Relaxed structures: amorphous Ge29Sb11S60

A learned potential made each cell by melting and quenching, and DFT then relaxed it at 0 K.

A cell of the glass, with its volume free (Ge28S58Sb10), relaxed in r2SCAN+rVV10:
96
Lattice="13.799 0 0 0 13.799 0 0 0 13.799" pbc="T T T"
Ge 7.68 8.025 0.096
S 13.618 5.007 0.197
S 5.393 12.03 0.449
Ge 11.807 3.781 0.629
S 12.99 10.722 0.566
S 7.353 4.422 0.951
S 12.637 1.786 1.233
Sb 4.109 0.122 1.356
S 2.277 10.284 1.739
S 9.098 1.54 1.816
Sb 2.652 5.861 1.831
S 10.79 4.926 2.245
S 8.06 8.722 2.206
Ge 8.943 3.681 2.346
S 4.351 7.527 2.461
Ge 13.033 11.8 2.491
Ge 11.09 1.139 2.684
S 0.621 7.11 2.673
Ge 2.607 12.226 2.793
S 11.009 12.69 2.833
S 0.649 13.415 2.917
S 5.975 13.746 3.1
S 4.777 3.297 3.151
Ge 1.238 9.109 3.316
Sb 7.311 7 3.872
Ge 2.758 4.224 4.097
S 13.223 10.199 4.083
Sb 5.934 10.888 4.051
Ge 5.15 1.541 4.427
S 8.171 3.776 4.448
S 11.683 2.279 4.515
Ge 3.998 7.593 4.64
S 8.768 13.438 4.819
Sb 8.753 11.002 4.932
S 2.992 0.866 4.985
S 2.464 9.141 5.201
Ge 2.988 12.247 5.24
S 9.281 7.528 5.302
S 5.959 8.564 5.349
S 3.793 5.692 5.641
Ge 9.962 3.13 5.67
S 5.001 11.782 6.127
S 6.11 1.877 6.364
Ge 7.829 0.411 6.686
S 0.349 2.099 6.68
S 10.918 4.844 6.764
Sb 12.822 0.016 6.997
S 11.537 10.753 7.004
Ge 9.133 6.157 7.099
Ge 1.307 12.348 7.079
Ge 2.459 1.583 7.153
Sb 13.359 9.112 7.181
S 8.036 10.55 7.254
S 9.412 1.907 7.406
S 7.11 5.316 7.593
S 3.573 3.279 7.943
S 1.228 10.506 8.33
S 2.742 13.547 8.361
Ge 7.322 12.569 8.495
S 1.72 6.367 8.618
Ge 9.983 10.273 8.739
Ge 1.543 4.029 9.026
S 9.479 7.101 9.13
S 9.658 12.746 9.174
S 12.999 0.308 9.415
S 12.513 8.294 9.403
Ge 7.459 6.262 9.624
S 7.187 1.406 9.753
S 5.803 7.79 9.764
Ge 0.234 6.755 10.19
Ge 12.065 12.162 10.172
S 12.836 4.874 10.583
S 5.161 12.485 10.655
Sb 9.453 0.812 10.884
S 7.41 4.562 11.116
Sb 2.722 1.41 11.333
Ge 13.31 9.767 11.274
S 2.589 4.27 11.406
Ge 6.23 0.462 11.506
Ge 5.635 8.626 11.839
S 3.641 9.633 11.925
S 0.703 7.82 12.039
S 11.061 9.472 11.958
Ge 0.491 4 12.086
S 11.557 13.2 12.22
S 0.488 1.801 12.378
Ge 4.094 11.773 12.456
S 4.91 1.856 12.633
S 7.393 9.824 12.566
S 10.379 3.504 12.689
S 8.044 13.67 12.667
S 2.265 12.972 12.792
Ge 8.658 4.933 12.954
S 9.493 6.965 13.096
S 5.779 6.985 13.371
Sb 10.725 11.248 13.537

A cell of the glass, with its volume free (Ge29S60Sb12), relaxed in r2SCAN+rVV10:
101
Lattice="14.0473 0 0 0 14.0473 0 0 0 14.0473" pbc="T T T"
Sb 13.919 2.553 0.232
S 3.993 9.313 0.32
Ge 13.279 13.369 0.483
Ge 4.454 7.09 0.737
Ge 10.371 4.244 1.067
Sb 1.997 6.05 1.199
S 9.956 6.54 1.291
S 2.889 2.005 1.386
Sb 7.853 10.037 1.52
S 12.46 1.063 1.624
S 12.846 9.891 1.609
Sb 0.751 11.417 1.559
S 5.625 4.212 1.887
Sb 8.836 1.038 2.137
Ge 3.419 4.025 2.2
S 12.394 4.243 2.16
S 8.759 3.506 2.458
Ge 12.474 6.553 2.536
S 9.338 11.839 2.453
S 5.782 10.997 2.621
S 6.442 0.662 2.683
S 5.495 7.353 2.844
S 0.961 6.67 3.385
S 2.715 9.672 3.7
Ge 4.884 9.229 3.779
S 3.698 13.414 3.814
S 0.441 12.264 3.855
S 8.526 8.112 4.344
Sb 6.075 12.973 4.338
S 3.253 3.751 4.405
Ge 10.122 11.445 4.551
Ge 2.484 11.728 4.613
Ge 9.718 0.865 4.678
S 11.664 9.809 4.711
S 11.338 6.145 4.812
S 11.31 13.295 4.888
Ge 1.906 5.41 4.989
S 10.508 2.838 5.251
S 6.3 5.593 5.364
Ge 10.432 8.126 5.489
S 0.267 4.15 5.834
S 5.507 9.242 5.948
Ge 7.038 7.606 5.977
S 8.571 11.075 6.116
S 8.102 0.587 6.241
S 2.975 6.973 6.205
Ge 12.826 5.663 6.514
S 0.317 0.159 6.68
S 13.663 7.717 6.796
S 2.618 11.492 6.791
Sb 6.75 3.942 7.091
Sb 12.068 2.44 7.157
Sb 0.197 11.853 7.327
Ge 8.74 12.878 7.478
S 4.148 3.866 7.678
S 10.336 8.112 7.693
S 11.672 4.719 8.124
Ge 3.295 5.862 8.093
Ge 8.257 7.392 8.119
S 10.684 13.01 8.536
S 3.446 0.712 8.564
S 8.213 5.182 8.574
Ge 1.259 0.459 8.728
Ge 0.485 7.42 8.823
S 7.026 12.616 8.875
S 1.371 5.409 9.112
S 1.865 9.17 9.054
Ge 10.879 1.176 9.249
S 4.692 6.931 9.477
S 8.733 1.769 9.638
S 0.692 12.526 9.632
S 0.244 2.102 9.791
Ge 3.514 2.697 9.768
S 7.898 8.394 10.035
S 12.848 7.514 10.243
S 5.799 2.953 10.287
Ge 3.327 8.382 10.531
Sb 8.124 13.735 10.79
S 4.695 10.092 11.001
Ge 12.721 0.865 11.102
Ge 7.408 6.459 11.269
Ge 6.098 1.235 11.677
S 9.954 5.757 11.824
Ge 0.032 7.981 12.044
S 2.159 7.218 12.084
S 12.394 3.049 12.247
S 4.051 0.567 12.32
S 14.012 10.193 12.293
Ge 10.061 3.432 12.648
S 10.358 9.251 12.97
Ge 5.689 9.562 12.971
Sb 3.121 2.7 13.075
S 0.675 0.397 13.195
S 7.017 7.785 13.235
Ge 10.852 7.098 13.357
S 11.535 12.484 13.38
S 7.074 2.139 13.484
Sb 5.698 4.213 13.486
S 7.059 11.287 13.546
S 13.078 6.708 13.609
Ge 12.185 10.377 13.601

A cell of the glass, with its volume free (Ge28S58Sb10), relaxed in r2SCAN+rVV10:
96
Lattice="13.703 0 0 0 13.703 0 0 0 13.703" pbc="T T T"
S 0.91 11.778 0.309
S 2.582 1.299 0.422
Ge 5.28 6.279 0.367
Sb 9.947 11.235 0.534
Sb 8.596 2.837 0.963
S 0.926 8.099 0.981
Ge 2.936 9.468 1.134
Sb 3.09 12.698 1.109
Ge 13.105 3.927 1.336
S 11.248 9.282 1.301
S 4.914 8.108 1.6
S 5.067 4.633 1.8
S 1.557 4.416 1.947
S 11.82 5.62 1.902
S 8.08 10.746 1.961
S 11.321 12.603 2.202
S 12.441 2.008 2.303
S 8.166 1.236 2.793
Ge 1.674 6.694 2.799
Ge 9.199 8.973 3.047
Ge 12.405 10.486 3.031
S 1.989 12.733 3.352
Sb 4.389 6.25 3.589
Ge 13.102 6.031 3.809
Ge 1.57 2.896 3.937
S 4.551 1.326 4.084
Sb 9.68 12.635 4.118
S 5.51 11.921 4.321
Ge 11.714 2.53 4.392
S 9.927 3.887 4.544
Ge 8.19 2.502 4.639
S 6.678 4.147 4.718
S 7.105 8.741 4.735
S 10.537 10.313 4.676
Ge 3.631 13.075 4.787
S 11.6 7.334 4.933
S 3.283 9.084 4.865
S 13.329 3.963 5.104
S 3.179 4.419 5.074
Ge 5.31 9.93 5.26
Ge 4.889 3.035 5.472
S 13.441 13.295 5.585
Ge 11.35 0.479 5.757
S 7.814 0.834 6.076
S 1.146 6.626 6.451
Ge 8.268 10.072 6.51
Ge 12.972 7.839 6.614
S 0.251 9.873 6.564
Ge 2.096 8.638 6.748
S 3.004 12.631 6.886
S 1.854 2.284 7.129
S 5.543 6.553 7.051
Ge 1.121 0.158 7.26
S 8.929 8.092 7.466
S 5.752 10.229 7.459
S 5.339 2.717 7.636
Sb 9.536 0.891 7.884
S 9.623 3.273 8.177
S 11.204 10.94 8.288
Ge 5.071 4.791 8.414
Ge 5.112 8.271 8.417
Ge 12.432 1.746 8.623
S 12.184 7.336 8.622
S 2.96 8.776 8.799
Ge 10.541 8.837 8.773
S 2.962 5.201 8.966
Ge 2.001 3.195 9.205
S 8.029 11.486 9.248
S 0.174 13.614 9.222
S 13.545 3.836 9.401
S 6.634 4.684 9.993
S 7.124 1.15 10.314
S 6.247 8.395 10.308
Sb 6.106 12.576 10.28
Sb 10.182 11.523 10.453
S 11.265 1.354 10.562
Ge 9.656 3.101 10.571
S 2.977 2.306 10.943
S 10.067 9.087 10.95
S 0.108 10.01 11.009
S 10.811 5.232 11.115
S 2.85 12.602 11.191
Ge 6.014 6.378 11.272
Ge 12.896 4.746 11.433
S 0.765 6.264 11.679
Sb 1.378 0.726 12.02
Ge 1.807 10.88 12.132
S 4.048 6.009 12.236
Ge 7.439 0.799 12.489
Sb 13.124 8.147 12.559
S 3.443 9.489 12.576
S 6.675 12.41 12.679
S 13.017 3.087 12.975
S 7.309 6.441 13.079
S 9.505 0.94 13.346
S 6.418 2.417 13.598

A cell of the glass, with its volume free (Ge30S62Sb12), relaxed in r2SCAN+rVV10:
104
Lattice="14.0495 0 0 0 14.0495 0 0 0 14.0495" pbc="T T T"
Ge 0.633 3.905 0.008
Sb 1.723 7.281 0.407
S 2.669 2.626 0.458
Sb 9.825 5.886 0.455
Ge 5.441 0.432 0.701
S 13.3 6.913 0.839
Ge 6.28 3.871 1.054
S 13.303 12.768 1.098
S 5.2 11.104 1.221
S 7.731 14.001 1.309
S 5.026 7.323 1.366
Ge 13.425 10.55 1.448
S 8.56 3.232 1.828
S 2.113 5.645 2.211
Sb 6.607 9.275 2.159
Sb 10.362 12.154 2.167
S 2.355 13.713 2.313
S 1.308 9.974 2.4
Ge 2.982 1.824 2.534
S 11.6 9.995 2.523
S 9.012 6.772 2.635
S 5.2 1.717 2.723
S 13.272 1.793 2.723
Ge 0.201 13.836 2.831
Ge 8.552 4.712 3.416
S 8.748 10.781 3.431
Ge 7.029 12.23 4.076
Ge 1.855 6.634 4.205
Ge 3.571 11.352 4.213
S 2.31 2.733 4.441
S 5.798 10.155 4.444
Ge 0.053 2.955 4.526
S 6.618 4.934 4.511
Ge 1.075 8.989 4.465
S 13.967 12.68 4.705
S 10.541 0.02 4.945
S 10.162 4.039 4.866
S 12.35 6.513 5.077
S 3.839 6.557 5.236
S 7.62 1.365 5.36
Ge 0.202 5.355 5.444
S 4.273 13.276 5.476
Sb 12.7 8.88 5.698
S 2.44 10.093 5.831
Ge 12.553 13.975 5.846
Ge 6.725 3.254 6.012
S 13.409 1.894 6.44
Ge 9.662 1.55 6.496
S 4.58 2.979 6.594
Ge 8.023 12.083 6.633
Ge 9.491 5.065 6.72
S 9.326 7.279 6.836
S 9.682 10.605 7.371
Sb 3.604 5.571 7.453
Sb 5.889 8.816 7.583
Ge 4.55 12.838 7.583
S 7.74 4.186 7.793
S 12.641 12.823 7.788
Sb 0.965 4.906 7.884
S 13.869 8.547 7.878
S 6.217 11.336 8.064
S 8.857 13.751 8.108
S 11.209 4.82 8.271
Ge 10.577 12.342 8.425
S 3.728 8.646 8.743
S 2.775 12.041 8.653
S 5.669 0.284 8.849
S 2.307 1.646 8.809
Ge 4.483 2.15 8.752
Ge 10.402 6.986 8.849
Sb 12.173 8.918 9.587
S 11.684 1.517 9.789
S 7.011 8.733 9.752
S 5.39 3.695 10.027
Ge 2.372 13.768 9.985
Sb 9.808 3.936 10.3
S 9.027 6.279 10.457
Ge 4.947 8.659 10.63
S 10.846 12.001 10.64
S 0.395 13.293 10.852
S 13.254 7.385 11.165
Ge 10.789 0.078 11.309
Ge 12.622 2.362 11.67
S 4.744 6.727 11.739
S 0.778 2.676 11.807
S 4.04 10.314 11.841
S 3.525 0.046 11.876
S 8.792 0.796 11.885
S 11.651 4.349 11.902
S 6.696 12.41 12.095
Sb 4.38 3.636 12.355
S 1.738 5.508 12.8
Sb 1.315 0.357 12.9
S 12.064 0.699 13.061
S 7.284 9.037 13.139
Ge 12.499 8.079 13.204
Ge 5.77 10.714 13.167
S 13.433 10.118 13.295
S 6.26 2.263 13.362
S 7.551 5.453 13.361
S 10.292 8.12 13.448
Ge 8.317 13.192 13.413
Ge 6.072 7.156 13.483
S 9.861 11.644 13.794

A cell of the glass, with its volume free (Ge28S58Sb10), relaxed in r2SCAN+rVV10:
96
Lattice="13.7952 0 0 0 13.7952 0 0 0 13.7952" pbc="T T T"
S 4.368 9.735 0.05
S 0.246 1.087 0.228
Ge 2.756 11.307 0.325
S 10.578 0.034 0.409
S 0.425 6.017 0.373
Ge 9.525 11.65 0.612
Ge 2.085 2.249 0.74
Ge 2.257 4.742 0.666
S 5.452 2.85 0.918
S 6.592 6.19 0.994
S 8.184 9.104 1.089
S 1.077 10.284 1.367
S 3.963 12.809 1.421
Sb 5.788 11.127 1.56
Ge 2.341 8.372 1.899
S 11.533 8.894 1.895
Ge 11.46 3.028 2.08
S 11.18 5.448 2.194
S 7.76 0.755 2.294
Sb 7.467 3.181 2.334
Ge 13.361 5.836 2.431
S 3.183 5.313 2.637
Sb 9.608 7.875 2.74
S 2.715 1.655 2.848
S 13.713 3.869 3.46
S 0.547 7.449 3.625
Ge 2.197 3.627 3.693
S 3.313 9.75 3.7
S 10.069 2.89 4.003
S 6.234 7.373 3.997
Ge 12.741 9.19 3.959
Ge 9.183 0.847 4.07
S 10.942 13.239 4.055
S 1.118 12.478 4.198
S 8.923 10.416 4.526
S 6.274 2.756 4.818
Ge 4.647 8.595 4.98
Ge 1.152 10.448 5.309
S 11.479 7.828 5.509
Ge 10.351 11.803 5.625
S 2.661 4.154 5.764
Sb 7.262 0.608 5.93
S 8.679 5.479 5.961
Ge 7.239 7.166 6.016
S 5.676 10.274 6.124
Ge 1.717 13.345 6.124
S 3.538 7.215 6.334
Ge 7.788 9.52 6.282
S 3.674 0.655 6.351
Ge 7.235 3.865 6.57
S 12.285 11.189 6.563
S 0.39 1.29 6.687
Ge 2.341 2.33 6.979
Ge 11.873 9.089 7.292
S 1.789 11.514 7.356
S 9.302 12.619 7.447
Ge 5.375 6.693 7.545
S 8.222 2.155 7.584
S 5.638 4.511 7.972
S 13.753 8.266 8.16
Ge 8.728 10.528 8.283
S 12.837 3.645 8.592
Sb 3.699 9.547 8.826
S 10.327 9.087 8.912
S 2.71 3.251 8.964
Sb 5.52 11.974 9.153
S 5.355 7.765 9.469
Ge 0.704 2.816 9.85
S 9.429 4.207 9.875
Sb 11.672 5.307 10.03
S 7.467 10.697 10.046
S 13.046 11.299 10.137
S 0.722 0.587 10.186
Ge 0.176 9.292 10.169
S 2.307 8.991 10.798
S 8.36 0.399 11.095
S 4.922 13.065 11.2
S 11.603 1.756 11.257
S 6.467 4.662 11.491
S 0.785 3.957 11.731
Ge 8.658 4.643 11.887
S 12.87 8.385 11.871
S 1.831 11.98 12.196
Ge 1.513 0.388 12.263
S 10.02 10.795 12.253
Ge 9.859 1.159 12.483
Sb 12.241 3.782 12.476
Sb 12.401 10.778 12.513
Ge 6.533 0.253 12.58
S 9.526 6.57 12.63
S 3.34 1.55 12.819
S 3.575 5.486 12.833
Sb 7.388 7.731 13.031
S 9.155 3.153 13.543
Ge 5.544 4.714 13.525
S 7.253 11.872 13.502

A cell of the glass, with its volume free (Ge30S62Sb12), relaxed in r2SCAN+rVV10:
104
Lattice="14.0775 0 0 0 14.0775 0 0 0 14.0775" pbc="T T T"
Ge 8.773 10.121 0.035
S 8.468 1.609 0.055
S 5.407 3.57 0.091
Ge 13.991 3.359 0.311
S 12.046 4.455 0.565
S 12.918 8.117 0.785
S 5.182 0.147 0.878
S 4.745 10.722 1.017
Ge 6.552 1.963 1.174
Ge 6.321 12.322 1.156
S 4.375 7.154 1.327
Ge 5.888 8.816 1.423
Ge 5.49 5.2 1.685
S 11.857 0.652 1.861
S 1.139 2.318 1.89
Ge 12.421 6.244 1.893
S 9.858 10.139 1.979
S 7.608 5.554 2.113
Ge 13.859 0.837 2.83
S 10.459 6.508 2.884
S 0.919 12.983 2.851
S 4.215 4.176 3.181
S 7.275 12.505 3.191
S 7.122 2.113 3.305
S 13.897 5.619 3.404
Ge 8.166 10.474 3.418
S 6.688 8.822 3.497
Sb 10.547 4.205 3.796
Ge 7.746 4.295 4.041
Sb 11.093 0.434 4.188
Sb 2.886 5.952 4.28
S 0.284 9.707 4.268
Ge 13.874 11.913 4.462
S 11.646 12.096 4.455
S 13.242 1.388 4.914
Ge 12.102 8.909 4.916
S 1.749 3.864 5.055
S 3.528 10.635 5.143
Ge 12.89 6.501 5.315
S 9.154 10.234 5.383
Sb 5.289 0.219 5.817
Ge 5.622 4.292 5.908
S 2.927 0.788 5.977
S 11.369 4.933 5.994
S 4.555 6.349 5.982
Ge 3.345 2.997 6.391
Ge 1.598 10.079 6.451
S 0.5 12.255 6.526
S 8.457 13.62 6.459
Ge 4.647 11.809 6.619
S 0.302 6.442 7.04
Ge 8.269 11.456 7.022
S 9.005 7.223 7.065
S 12.387 9.086 7.284
Sb 0.02 4.075 7.562
S 6.307 10.757 7.761
S 8.842 2.601 7.897
Sb 12.019 11.421 7.942
Ge 6.908 7.49 8.065
S 5.609 0.869 8.212
S 6.178 5.062 8.203
Ge 7.812 0.667 8.314
S 3.136 12.137 8.33
S 2.262 3.332 8.416
S 9.564 10.962 8.739
S 11.438 0.284 8.814
Sb 10.226 8.116 8.947
Sb 13.733 1.193 8.977
Ge 7.682 3.881 9.331
S 2.469 6.701 9.761
S 1.254 10.07 9.93
S 10.985 5.831 9.961
Ge 3.297 10.947 10.227
S 8.228 13.728 10.248
S 7.923 7.594 10.319
Sb 2.947 0.298 10.374
Sb 13.444 3.692 10.437
Sb 3.891 4.752 10.353
Ge 8.901 5.579 10.601
S 4.836 9.412 10.56
Ge 10.29 0.375 10.729
S 0.529 13.672 10.687
S 6.621 2.704 10.941
S 13.152 7.902 11.19
S 10.298 2.528 11.34
Ge 3.524 7.776 11.395
Ge 11.964 11.338 11.382
Ge 1.791 3.726 11.658
S 3.634 12.502 11.803
Ge 0.552 9.422 11.948
S 4.935 6.254 12.11
Ge 8.357 2.929 12.377
S 10.26 9.702 12.448
S 11.14 13.256 12.384
S 2.707 1.711 12.482
S 8.608 5.108 12.78
Sb 11.506 7.48 12.941
S 13.229 1.792 13.032
S 13.606 11.058 13.033
S 2.252 8.574 13.09
Ge 0.866 0.22 13.159
S 1.44 4.782 13.632
S 7.862 12.099 13.618
S 7.371 8.4 13.884
